Relaxed structures: Fm-3m TiC(100) on I4/mmm Ba3In2O6(001)

2 cells of TiC(100) on 1 of Ba3In2O6(001), with [010] along [010]; the film is strained by −3.1% and −3.1% in the plane and +1.7% along its normal. The learned potential PET-MAD placed the film on the substrate, for up to three pairs of terminations. DFT then relaxed up to 6 Å on each side of the interface, with the rest of the substrate held and the rest of the film rigid, and the same atoms of each slab alone.

The interface (9 Ba, 12 C, 6 In, 18 O and 12 Ti atoms), relaxed in r2SCAN+rVV10:
57
Lattice="4.1927 0 0 0 4.1927 0 0 0 57.6" pbc="T T F"
O 2.092 2.101 7.096
Ba 0.002 4.19 7.417
In 2.096 2.098 9.155
O 2.096 0.001 9.556
O 4.192 2.096 9.553
Ba 4.192 4.191 11.364
O 2.096 0 13.178
O 0 2.096 13.178
In 2.096 2.096 13.572
Ba 0 0 15.316
O 2.096 2.096 15.654
O 0 0 17.862
Ba 2.096 2.096 18.2
In 0 0 19.944
O 2.096 0 20.338
O 0 2.096 20.338
Ba 2.096 2.096 22.144
O 2.096 0 23.95
O 0 2.096 23.95
In 0 0 24.344
Ba 2.096 2.096 26.089
O 0 0 26.426
O 2.096 2.096 28.634
Ba 0 0 28.972
In 2.096 2.096 30.716
O 2.096 0 31.111
O 0 2.096 31.111
Ba 0 4.191 32.854
O 0.001 2.092 34.75
O 2.097 4.188 34.75
In 2.097 2.092 35.03
Ba 0 4.189 36.716
O 2.1 2.086 37.151
Ti 2.1 2.086 39.118
C 0.004 2.085 39.416
C 2.1 4.182 39.415
Ti 0.004 4.182 39.72
C 0.004 4.182 41.731
Ti 0.004 2.085 41.781
C 2.1 2.085 41.781
Ti 2.1 4.182 41.781
C 0.004 2.085 43.936
Ti 2.1 2.085 43.937
C 2.1 4.181 43.936
Ti 0.004 4.181 43.982
Ti 0.003 2.085 46.135
C 2.101 2.084 46.149
C 0.005 4.181 46.149
Ti 2.1 4.182 46.135
C 0.003 2.084 48.332
Ti 2.101 2.086 48.308
Ti 0.005 4.182 48.308
C 2.1 4.181 48.332
Ti 0.005 2.085 50.434
Ti 2.101 4.181 50.434
C 2.101 2.085 50.548
C 0.005 4.182 50.548

The strained slab of Fm-3m TiC(100) alone (12 C and 12 Ti atoms), relaxed in r2SCAN+rVV10:
24
Lattice="4.1927 0 0 0 4.1927 0 0 0 25.6" pbc="T T F"
C 0.005 2.08 7.296
C 2.102 4.177 7.297
Ti 2.102 2.08 7.401
Ti 0.005 4.177 7.401
Ti 0.005 2.08 9.54
C 2.102 2.08 9.508
C 0.005 4.177 9.508
Ti 2.102 4.177 9.54
C 0.005 2.08 11.697
Ti 2.102 2.08 11.714
Ti 0.005 4.176 11.713
C 2.102 4.177 11.697
Ti 0.005 2.081 13.889
C 2.102 2.08 13.903
C 0.006 4.176 13.903
Ti 2.101 4.177 13.889
C 0.005 2.08 16.085
Ti 2.102 2.081 16.062
Ti 0.006 4.177 16.062
C 2.101 4.176 16.085
Ti 0.006 2.08 18.187
Ti 2.103 4.176 18.187
C 2.103 2.081 18.302
C 0.006 4.177 18.302
